Relaxed surfaces of Ti2Be2C3 (R-3m)

Miller indices refer to the conventional cell with roughly a = 3.1 Å, c = 45.1 Å. A slab's termination, or an adsorbate's site, needn't be the most stable one. Unless it was free, the lattice is the bulk crystal's, which may come from another functional.

A (0001) slab (4 Be, 6 C and 4 Ti atoms), relaxed in r2SCAN with the first 5 atoms held:
14
Lattice="3.0557 0 0 -1.5278 2.6463 0 0 0 28.4558" pbc="T T F"
Ti 0 0 11.749
C 0 1.764 12.987
Ti 1.528 0.882 14.247
C 0 0 15.494
Ti 0 1.764 16.74
Be 0 0 7.477
C 0 1.764 7.94
Be 1.528 0.882 8.571
Be 0 1.764 9.887
C 1.528 0.882 10.437
C 1.528 0.882 17.994
Ti 0 0 19.242
C 0 1.764 20.557
Be 1.528 0.882 21.004

A (1 0 -1 10) slab (20 Be, 30 C and 20 Ti atoms), relaxed in r2SCAN:
70
Lattice="3.0557 0 0 0 17.445 0 0 0 25.767" pbc="T T F"
Be 0 3.744 7.544
C 1.528 4.633 7.823
Be 1.528 1.079 7.986
Ti 0 6.18 8.037
C 1.528 7.716 8.067
C 0 2.035 8.294
Ti 0 9.221 8.269
C 1.528 10.749 8.297
Ti 0 12.267 8.521
C 1.528 13.783 8.545
Be 1.528 2.997 8.75
Ti 0 15.307 8.763
C 1.528 16.873 8.775
Be 0 0.345 9.241
Be 1.528 5.002 9.658
C 0 5.94 10.107
Be 0 2.382 10.152
Ti 1.528 7.538 10.249
C 0 9.038 10.341
Ti 1.528 10.576 10.498
C 1.528 3.369 10.607
C 0 12.09 10.591
Ti 1.528 13.612 10.745
C 0 15.15 10.826
Ti 1.528 16.677 10.983
C 0 0.794 11.083
Be 0 4.337 11.057
Be 1.528 1.726 11.564
Be 0 6.351 11.92
Be 1.528 3.73 12.435
C 1.528 7.281 12.392
Ti 0 8.866 12.512
C 1.528 10.38 12.633
Ti 0 11.908 12.763
C 0 4.708 12.883
C 1.528 13.431 12.883
Ti 0 14.953 13.004
C 1.528 16.482 13.134
Ti 0 0.551 13.255
Be 1.528 5.687 13.332
C 1.528 2.135 13.374
Be 0 3.066 13.847
Be 1.528 7.69 14.203
Be 0 5.079 14.71
C 0 8.622 14.684
Ti 1.528 10.184 14.784
C 0 11.712 14.941
Ti 1.528 13.249 15.022
C 1.528 6.048 15.16
C 0 14.771 15.176
Ti 1.528 16.285 15.269
C 0 0.378 15.426
Ti 1.528 1.878 15.518
Be 0 7.034 15.615
C 0 3.476 15.66
Be 1.528 4.414 16.109
Be 0 9.071 16.526
Be 1.528 6.419 17.017
C 1.528 9.989 16.992
Ti 0 11.555 17.004
C 1.528 13.078 17.222
Ti 0 14.594 17.246
Ti 0 0.195 17.498
C 0 7.382 17.473
C 1.528 16.113 17.47
C 1.528 1.7 17.7
Ti 0 3.237 17.73
Be 1.528 8.337 17.781
C 1.528 4.783 17.944
Be 0 5.673 18.223

A (1 0 -1 13) slab (20 Be, 30 C and 20 Ti atoms), relaxed in r2SCAN with the first 28 atoms held:
70
Lattice="3.0557 0 0 -1.5278 18.9213 0 0 0 24.7584" pbc="T T F"
Be 1.528 13.723 10.44
C 0 14.75 10.767
Be 1.528 15.776 11.094
C 1.528 12.253 11.56
C 1.528 9.154 11.703
Ti 0 10.673 11.655
Be 1.528 17.875 11.712
C 1.528 6.091 11.819
Ti 0 7.617 11.765
C 1.528 3.028 11.935
Ti 0 4.565 11.873
Be 0 13.228 11.926
Ti 0 1.509 11.984
C 0 18.85 12.079
Be 0 15.327 12.545
C 1.528 16.354 12.872
Be 0 17.38 13.199
C 0 13.857 13.665
Be 1.528 0.558 13.817
C 0 10.758 13.808
Ti 1.528 12.277 13.76
C 0 7.695 13.924
Ti 1.528 9.221 13.87
C 0 4.632 14.04
Ti 1.528 6.169 13.978
Be 1.528 14.832 14.031
Ti 1.528 3.112 14.089
C 0 1.532 14.184
C 1.528 8.868 7.424
C 1.528 5.848 7.479
Ti 0 7.396 7.512
C 1.528 2.846 7.593
Ti 0 4.383 7.631
Ti 0 1.35 7.742
Be 0 9.776 7.725
Be 1.528 14.779 7.683
C 0 18.755 7.727
C 0 15.687 7.853
Ti 1.528 17.242 7.876
Be 0 12.241 8.432
C 1.528 13.185 8.638
Be 0 14.203 8.981
C 0 10.674 9.324
C 0 7.52 9.598
Ti 1.528 9.044 9.553
Be 0 16.273 9.631
C 0 4.468 9.708
Ti 1.528 5.995 9.685
C 0 1.417 9.824
Ti 1.528 2.962 9.797
Be 1.528 11.615 9.777
Ti 0 18.847 9.909
C 1.528 17.247 9.966
Be 1.528 16.942 14.682
C 0 17.915 15.074
Be 0 0.078 15.341
Ti 0 13.843 15.77
C 1.528 15.404 15.795
Be 0 2.235 15.938
Ti 0 10.818 15.895
C 1.528 12.334 15.919
Ti 0 7.774 16.007
C 1.528 9.308 16.049
Be 0 16.277 15.956
Ti 0 4.739 16.121
C 1.528 6.28 16.163
C 1.528 3.233 16.282
Be 0 18.759 16.773
C 0 0.748 17.043
Be 1.528 1.72 17.321
